Relaxed structures: P21/c XeF4(100) on P63mc ZnO(0001)A

2 cells of XeF4(100) on 8 of ZnO(0001)A, with [001] along [11-20]; the film is strained by −0.9% and −4.4% in the plane and +0.2% along its normal. The learned potential PET-MAD placed the film on the substrate, for up to three pairs of terminations. DFT then relaxed up to 6 Å on each side of the interface, with the rest of the substrate held and the rest of the film rigid, and the same atoms of each slab alone.

The interface (80 F, 72 O, 20 Xe and 72 Zn atoms), relaxed in r2SCAN+rVV10:
244
Lattice="6.4641 0 0 0 11.1961 0 0 0 57.6" pbc="T T F"
O 1.612 0.902 7.105
O 6.432 3.749 7.111
O 3.259 3.75 7.109
O 4.845 6.5 7.105
O 0.027 9.348 7.109
O 3.2 9.347 7.111
Zn 4.846 4.667 7.614
Zn 1.614 10.265 7.614
Zn 0.236 2.005 7.687
Zn 2.99 2.005 7.684
Zn 1.613 4.393 7.677
Zn 3.468 7.602 7.687
Zn 6.222 7.603 7.684
Zn 4.845 9.991 7.677
O 3.242 1.861 9.623
O 6.452 1.861 9.627
O 1.615 4.678 9.62
O 0.01 7.459 9.623
O 3.22 7.459 9.627
O 4.848 10.276 9.62
O 4.847 4.666 9.663
O 1.615 10.264 9.663
Zn 1.615 0.912 10.262
Zn 4.846 0.931 10.266
Zn 3.249 3.742 10.261
Zn 6.445 3.743 10.262
Zn 1.614 6.529 10.266
Zn 4.847 6.51 10.262
Zn 0.017 9.341 10.261
Zn 3.213 9.341 10.262
O 1.616 0.933 12.232
O 4.848 0.933 12.232
O 0 3.732 12.232
O 3.232 3.732 12.232
O 1.616 6.531 12.232
O 4.848 6.531 12.232
O 0 9.33 12.232
O 3.232 9.33 12.232
Zn 0 1.866 12.858
Zn 3.232 1.866 12.858
Zn 1.616 4.665 12.858
Zn 4.848 4.665 12.858
Zn 0 7.464 12.858
Zn 3.232 7.464 12.858
Zn 1.616 10.263 12.858
Zn 4.848 10.263 12.858
O 0 1.866 14.833
O 3.232 1.866 14.833
O 1.616 4.665 14.833
O 4.848 4.665 14.833
O 0 7.464 14.833
O 3.232 7.464 14.833
O 1.616 10.263 14.833
O 4.848 10.263 14.833
Zn 1.616 0.933 15.459
Zn 4.848 0.933 15.459
Zn 0 3.732 15.459
Zn 3.232 3.732 15.459
Zn 1.616 6.531 15.459
Zn 4.848 6.531 15.459
Zn 0 9.33 15.459
Zn 3.232 9.33 15.459
O 1.616 0.933 17.434
O 4.848 0.933 17.434
O 0 3.732 17.434
O 3.232 3.732 17.434
O 1.616 6.531 17.434
O 4.848 6.531 17.434
O 0 9.33 17.434
O 3.232 9.33 17.434
Zn 0 1.866 18.06
Zn 3.232 1.866 18.06
Zn 1.616 4.665 18.06
Zn 4.848 4.665 18.06
Zn 0 7.464 18.06
Zn 3.232 7.464 18.06
Zn 1.616 10.263 18.06
Zn 4.848 10.263 18.06
O 0 1.866 20.035
O 3.232 1.866 20.035
O 1.616 4.665 20.035
O 4.848 4.665 20.035
O 0 7.464 20.035
O 3.232 7.464 20.035
O 1.616 10.263 20.035
O 4.848 10.263 20.035
Zn 1.616 0.933 20.66
Zn 4.848 0.933 20.66
Zn 0 3.732 20.66
Zn 3.232 3.732 20.66
Zn 1.616 6.531 20.66
Zn 4.848 6.531 20.66
Zn 0 9.33 20.66
Zn 3.232 9.33 20.66
O 1.616 0.933 22.636
O 4.848 0.933 22.636
O 0 3.732 22.636
O 3.232 3.732 22.636
O 1.616 6.531 22.636
O 4.848 6.531 22.636
O 0 9.33 22.636
O 3.232 9.33 22.636
Zn 0 1.866 23.261
Zn 3.232 1.866 23.261
Zn 1.616 4.665 23.261
Zn 4.848 4.665 23.261
Zn 0 7.464 23.261
Zn 3.232 7.464 23.261
Zn 1.616 10.263 23.261
Zn 4.848 10.263 23.261
O 3.24 1.86 25.242
O 6.463 1.857 25.238
O 1.649 4.671 25.201
O 4.855 4.692 25.191
O 0.034 7.474 25.207
O 3.247 7.486 25.22
O 1.649 10.302 25.236
O 4.872 10.294 25.224
Zn 0.007 3.747 25.811
Zn 3.263 3.735 25.866
Zn 1.636 6.532 25.884
Zn 4.871 6.551 25.865
Zn 0.025 9.344 25.855
Zn 3.265 9.35 25.881
Zn 4.852 0.942 25.979
Zn 1.62 0.967 25.974
O 0.006 3.836 27.705
O 3.31 3.778 27.786
O 1.663 6.445 27.799
O 4.926 6.556 27.762
O 0.072 9.343 27.775
O 3.313 9.377 27.825
O 1.595 0.978 27.939
O 4.828 0.952 27.928
Zn 1.663 10.246 28.427
Zn 1.654 4.638 28.469
Zn 4.909 4.716 28.594
Zn 0.058 7.446 28.637
Zn 4.926 10.206 28.597
Zn 3.246 2.003 28.672
Zn 6.446 2.02 28.658
Zn 3.279 7.478 28.663
F 1.551 3.076 29.689
F 1.641 8.14 29.688
F 4.917 8.341 29.728
F 5.119 3.068 29.792
O 3.529 5.817 29.892
F 6.23 5.777 30.094
O 5.751 10.931 30.23
F 1.915 10.554 30.426
F 3.356 1.315 30.568
Xe 0.259 9.916 31.526
Xe 4.356 6.107 31.594
F 0.688 1.678 31.934
F 2.666 3.803 32.08
F 2.595 6.575 32.138
Xe 0.736 3.583 32.438
Xe 3.743 0.762 32.513
F 5.196 9.225 32.578
F 1.649 9.191 32.808
F 5.312 3.42 32.887
F 0.544 5.421 33.076
F 4.49 6.277 33.573
F 4.198 0.222 34.353
F 0.168 1.945 34.766
F 3.261 3.071 34.786
F 0.183 7.606 34.835
F 3.36 8.639 34.83
F 2.216 1.014 36.334
F 5.452 4.029 36.28
F 2.216 6.612 36.334
F 5.452 9.627 36.28
Xe 0.26 1.101 36.541
Xe 0.26 6.698 36.541
Xe 3.502 3.901 36.552
Xe 3.502 9.499 36.552
F 4.766 1.185 36.764
F 1.553 3.771 36.82
F 4.766 6.783 36.764
F 1.553 9.369 36.82
F 0.36 0.178 38.28
F 3.669 4.807 38.295
F 0.36 5.776 38.28
F 3.669 10.405 38.295
F 2.683 2.027 38.837
F 5.835 2.991 38.845
F 2.683 7.625 38.837
F 5.835 8.589 38.845
F 1.51 4.029 40.313
F 1.51 9.627 40.313
F 4.739 1.014 40.366
F 4.739 6.612 40.366
Xe 2.782 1.101 40.574
Xe 6.024 3.901 40.584
Xe 2.782 6.698 40.574
Xe 6.024 9.499 40.584
F 0.824 1.185 40.797
F 0.824 6.783 40.797
F 4.075 3.771 40.853
F 4.075 9.369 40.853
F 2.882 0.178 42.313
F 6.191 4.807 42.328
F 2.882 5.776 42.313
F 6.191 10.405 42.328
F 5.205 2.027 42.87
F 1.893 2.991 42.877
F 5.205 7.625 42.87
F 1.893 8.589 42.877
F 4.032 4.029 44.346
F 4.032 9.627 44.346
F 0.797 1.014 44.399
F 0.797 6.612 44.399
Xe 5.304 1.101 44.607
Xe 2.082 3.901 44.617
Xe 5.304 6.698 44.607
Xe 2.082 9.499 44.617
F 3.346 1.185 44.829
F 3.346 6.783 44.829
F 0.133 3.771 44.886
F 0.133 9.369 44.886
F 5.419 0.195 46.364
F 2.221 4.782 46.386
F 5.419 5.793 46.364
F 2.221 10.38 46.386
F 1.343 1.877 46.912
F 4.457 3.065 46.872
F 1.343 7.475 46.912
F 4.457 8.663 46.872
F 0.177 3.908 48.419
F 0.177 9.506 48.419
F 3.424 1.026 48.556
F 3.424 6.625 48.556
Xe 1.455 1.085 48.717
Xe 4.682 3.846 48.675
Xe 1.455 6.684 48.717
Xe 4.682 9.444 48.675
F 5.955 1.139 48.977
F 2.731 3.788 49.029
F 5.955 6.737 48.977
F 2.731 9.386 49.029
F 1.617 0.368 50.534
F 4.937 4.531 50.49
F 1.617 5.966 50.534
F 4.937 10.129 50.49

The strained slab of P21/c XeF4(100) alone (80 F and 20 Xe atoms), relaxed in r2SCAN+rVV10:
100
Lattice="6.4641 0 0 0 11.1961 0 0 0 33.6" pbc="T T F"
F 4.508 2.203 6.874
F 1.258 3.46 6.897
F 4.517 7.847 6.895
F 1.266 9.049 6.908
F 0.136 1.367 8.41
F 3.371 4.277 8.411
F 0.137 6.972 8.419
F 3.37 9.877 8.42
Xe 4.652 1.411 8.641
Xe 4.652 7.021 8.647
Xe 1.425 4.237 8.668
Xe 1.425 9.835 8.675
F 2.694 1.467 8.797
F 5.934 4.18 8.838
F 2.695 7.071 8.801
F 5.934 9.778 8.849
F 4.78 0.573 10.417
F 1.583 5.07 10.447
F 4.779 6.158 10.412
F 1.582 10.673 10.452
F 0.619 2.307 11.013
F 3.837 3.325 11.018
F 0.618 7.905 11.013
F 3.836 8.921 11.019
F 2.704 1.321 12.546
F 5.94 4.336 12.492
F 2.704 6.919 12.546
F 5.94 9.934 12.492
Xe 0.748 1.408 12.753
Xe 3.99 4.209 12.764
Xe 0.748 7.006 12.753
Xe 3.99 9.807 12.764
F 5.253 1.493 12.976
F 2.041 4.079 13.032
F 5.253 7.091 12.976
F 2.041 9.677 13.032
F 0.848 0.485 14.492
F 4.157 5.114 14.508
F 0.848 6.083 14.492
F 4.157 10.712 14.508
F 3.171 2.335 15.05
F 3.171 7.933 15.05
F 6.323 3.299 15.057
F 6.323 8.897 15.057
F 1.998 4.336 16.525
F 1.998 9.934 16.525
F 5.227 1.321 16.578
F 5.227 6.919 16.578
Xe 3.27 1.408 16.786
Xe 0.048 4.209 16.796
Xe 3.27 7.006 16.786
Xe 0.048 9.807 16.796
F 1.312 1.493 17.009
F 1.312 7.091 17.009
F 4.563 4.079 17.065
F 4.563 9.677 17.065
F 3.37 0.485 18.525
F 0.215 5.114 18.54
F 3.37 6.083 18.525
F 0.215 10.712 18.54
F 5.693 2.335 19.082
F 2.381 3.299 19.089
F 5.693 7.933 19.082
F 2.381 8.897 19.089
F 1.285 1.321 20.611
F 4.52 4.336 20.558
F 1.285 6.919 20.611
F 4.52 9.934 20.558
Xe 5.792 1.408 20.819
Xe 2.57 4.209 20.829
Xe 5.792 7.006 20.819
Xe 2.57 9.807 20.829
F 3.834 1.493 21.041
F 3.834 7.091 21.041
F 0.621 4.079 21.098
F 0.621 9.677 21.098
F 5.907 0.503 22.576
F 2.709 5.09 22.598
F 5.907 6.101 22.576
F 2.709 10.688 22.598
F 1.831 2.185 23.124
F 4.945 3.373 23.084
F 1.831 7.783 23.124
F 4.945 8.971 23.084
F 0.665 4.215 24.631
F 0.665 9.813 24.631
F 3.912 1.334 24.768
F 3.912 6.932 24.768
Xe 1.943 1.393 24.929
Xe 5.17 4.154 24.887
Xe 1.943 6.991 24.929
Xe 5.17 9.752 24.887
F 6.443 1.447 25.189
F 3.219 4.096 25.241
F 6.443 7.045 25.189
F 3.219 9.694 25.241
F 2.105 0.675 26.746
F 5.425 4.838 26.702
F 2.105 6.273 26.746
F 5.425 10.437 26.702

The interface (80 F, 72 O, 20 Xe and 72 Zn atoms), relaxed in r2SCAN+rVV10:
244
Lattice="6.4641 0 0 0 11.1961 0 0 0 57.6" pbc="T T F"
Zn 4.852 2.805 6.826
Zn 1.62 8.403 6.826
O 1.618 0.936 7.742
O 4.848 1.049 7.659
O 3.323 3.683 7.663
O 6.37 3.686 7.661
O 4.85 6.534 7.742
O 1.616 6.647 7.659
O 0.091 9.281 7.663
O 3.138 9.284 7.661
Zn 1.617 4.669 8.064
Zn 4.849 10.267 8.064
Zn 0.112 1.801 8.435
Zn 3.119 1.805 8.433
Zn 4.846 4.797 8.438
Zn 3.344 7.399 8.435
Zn 6.351 7.403 8.433
Zn 1.614 10.395 8.438
O 1.617 4.664 10.138
O 4.849 10.262 10.138
O 3.227 1.868 10.38
O 6.459 1.868 10.379
O 4.847 4.663 10.381
O 3.227 7.466 10.379
O 6.46 7.466 10.38
O 1.615 10.261 10.381
Zn 4.846 0.889 10.928
Zn 0.038 3.752 10.93
Zn 3.193 3.752 10.93
Zn 1.614 6.487 10.928
Zn 3.27 9.35 10.93
Zn 6.425 9.35 10.93
Zn 1.614 0.933 10.972
Zn 4.846 6.531 10.972
O 1.616 0.933 12.915
O 4.848 0.933 12.915
O 0 3.732 12.915
O 3.232 3.732 12.915
O 1.616 6.531 12.915
O 4.848 6.531 12.915
O 0 9.33 12.915
O 3.232 9.33 12.915
Zn 0 1.866 13.54
Zn 3.232 1.866 13.54
Zn 1.616 4.665 13.54
Zn 4.848 4.665 13.54
Zn 0 7.464 13.54
Zn 3.232 7.464 13.54
Zn 1.616 10.263 13.54
Zn 4.848 10.263 13.54
O 0 1.866 15.516
O 3.232 1.866 15.516
O 1.616 4.665 15.516
O 4.848 4.665 15.516
O 0 7.464 15.516
O 3.232 7.464 15.516
O 1.616 10.263 15.516
O 4.848 10.263 15.516
Zn 1.616 0.933 16.141
Zn 4.848 0.933 16.141
Zn 0 3.732 16.141
Zn 3.232 3.732 16.141
Zn 1.616 6.531 16.141
Zn 4.848 6.531 16.141
Zn 0 9.33 16.141
Zn 3.232 9.33 16.141
O 1.616 0.933 18.117
O 4.848 0.933 18.117
O 0 3.732 18.117
O 3.232 3.732 18.117
O 1.616 6.531 18.117
O 4.848 6.531 18.117
O 0 9.33 18.117
O 3.232 9.33 18.117
Zn 0 1.866 18.742
Zn 3.232 1.866 18.742
Zn 1.616 4.665 18.742
Zn 4.848 4.665 18.742
Zn 0 7.464 18.742
Zn 3.232 7.464 18.742
Zn 1.616 10.263 18.742
Zn 4.848 10.263 18.742
O 0 1.866 20.718
O 3.232 1.866 20.718
O 1.616 4.665 20.718
O 4.848 4.665 20.718
O 0 7.464 20.718
O 3.232 7.464 20.718
O 1.616 10.263 20.718
O 4.848 10.263 20.718
Zn 1.616 0.933 21.343
Zn 4.848 0.933 21.343
Zn 0 3.732 21.343
Zn 3.232 3.732 21.343
Zn 1.616 6.531 21.343
Zn 4.848 6.531 21.343
Zn 0 9.33 21.343
Zn 3.232 9.33 21.343
O 1.616 0.933 23.319
O 4.848 0.933 23.319
O 0 3.732 23.319
O 3.232 3.732 23.319
O 1.616 6.531 23.319
O 4.848 6.531 23.319
O 0 9.33 23.319
O 3.232 9.33 23.319
Zn 0 1.866 23.944
Zn 3.232 1.866 23.944
Zn 1.616 4.665 23.944
Zn 4.848 4.665 23.944
Zn 0 7.464 23.944
Zn 3.232 7.464 23.944
Zn 1.616 10.263 23.944
Zn 4.848 10.263 23.944
O 3.22 1.8 25.882
O 6.412 1.854 25.891
O 1.596 4.611 25.897
O 4.788 4.61 25.927
O 3.248 7.41 25.905
O 6.453 7.421 25.931
O 1.61 10.188 25.895
O 4.89 10.213 25.909
Zn 1.574 0.885 26.417
Zn 3.264 9.301 26.539
Zn 4.822 0.865 26.586
Zn 3.157 3.644 26.609
Zn 6.45 3.722 26.591
Zn 1.619 6.465 26.561
Zn 4.851 6.469 26.551
Zn 6.463 9.291 26.681
O 1.483 0.877 28.35
O 3.228 9.218 28.443
O 4.814 0.952 28.502
O 3.195 3.424 28.519
O 6.31 3.67 28.507
O 1.685 6.514 28.472
O 4.854 6.387 28.604
O 0.227 9.164 28.596
Zn 6.41 1.845 28.922
Zn 4.676 4.483 29.002
Zn 3.255 7.419 28.966
Zn 3.145 1.593 29.14
Zn 0.08 7.315 29.09
Zn 1.732 10.241 29.059
F 2.679 0.096 30.453
F 4.519 3.446 30.907
F 0.335 1.752 31.014
F 3.126 7.88 31.045
F 6.456 7.149 31.061
F 1.583 5.27 31.198
F 5.275 9.294 32.388
F 4.727 0.744 32.608
Xe 0.149 5.614 32.564
Xe 3.381 9.004 32.735
Xe 0.212 0.707 32.761
Xe 3.746 3.694 32.846
F 2.143 0.667 32.895
F 4.96 6.723 32.936
F 0.9 3.802 33.032
F 1.456 8.842 33.063
F 6.007 5.16 34.419
F 3.513 9.995 34.397
F 0.036 10.918 34.42
F 3.108 4.058 34.664
F 2.168 1.46 35.242
F 5.45 2.392 35.197
F 2.183 6.959 35.163
F 5.436 8.054 35.19
F 4.278 0.398 36.668
F 1.043 3.413 36.722
F 4.278 5.996 36.668
F 1.043 9.011 36.722
Xe 2.328 0.526 36.939
Xe 5.55 3.326 36.929
Xe 2.328 6.124 36.939
Xe 5.55 8.924 36.929
F 0.379 0.656 37.208
F 3.592 3.242 37.152
F 0.379 6.254 37.208
F 3.592 8.84 37.152
F 5.651 4.249 38.668
F 2.495 5.218 38.683
F 5.651 9.847 38.668
F 2.495 10.816 38.683
F 4.661 1.435 39.232
F 1.509 2.4 39.225
F 4.661 7.033 39.232
F 1.509 7.998 39.225
F 0.336 0.398 40.701
F 0.336 5.996 40.701
F 3.565 3.413 40.754
F 3.565 9.011 40.754
Xe 4.85 0.526 40.972
Xe 1.608 3.326 40.962
Xe 4.85 6.124 40.972
Xe 1.608 8.924 40.962
F 2.901 0.656 41.241
F 6.114 3.242 41.184
F 2.901 6.254 41.241
F 6.114 8.84 41.184
F 1.709 4.249 42.7
F 5.017 5.218 42.716
F 1.709 9.847 42.7
F 5.017 10.816 42.716
F 0.719 1.435 43.265
F 4.031 2.4 43.258
F 0.719 7.033 43.265
F 4.031 7.998 43.258
F 2.858 0.398 44.733
F 2.858 5.996 44.733
F 6.087 3.413 44.787
F 6.087 9.011 44.787
Xe 0.908 0.526 45.005
Xe 4.13 3.326 44.995
Xe 0.908 6.124 45.005
Xe 4.13 8.924 44.995
F 2.172 3.242 45.217
F 2.172 8.84 45.217
F 5.424 0.656 45.274
F 5.424 6.254 45.274
F 4.246 4.231 46.752
F 1.047 5.243 46.774
F 4.246 9.829 46.752
F 1.047 10.841 46.774
F 3.284 1.361 47.259
F 0.169 2.55 47.3
F 3.284 6.959 47.259
F 0.169 8.148 47.3
F 5.467 0.519 48.807
F 5.467 6.117 48.807
F 2.25 3.4 48.943
F 2.25 8.998 48.943
Xe 3.508 0.581 49.063
Xe 0.282 3.341 49.105
Xe 3.508 6.179 49.063
Xe 0.282 8.939 49.105
F 1.557 0.639 49.416
F 4.782 3.287 49.365
F 1.557 6.237 49.416
F 4.782 8.885 49.365
F 0.443 4.059 50.922
F 3.763 5.494 50.877
F 0.443 9.657 50.922
F 3.763 11.092 50.877
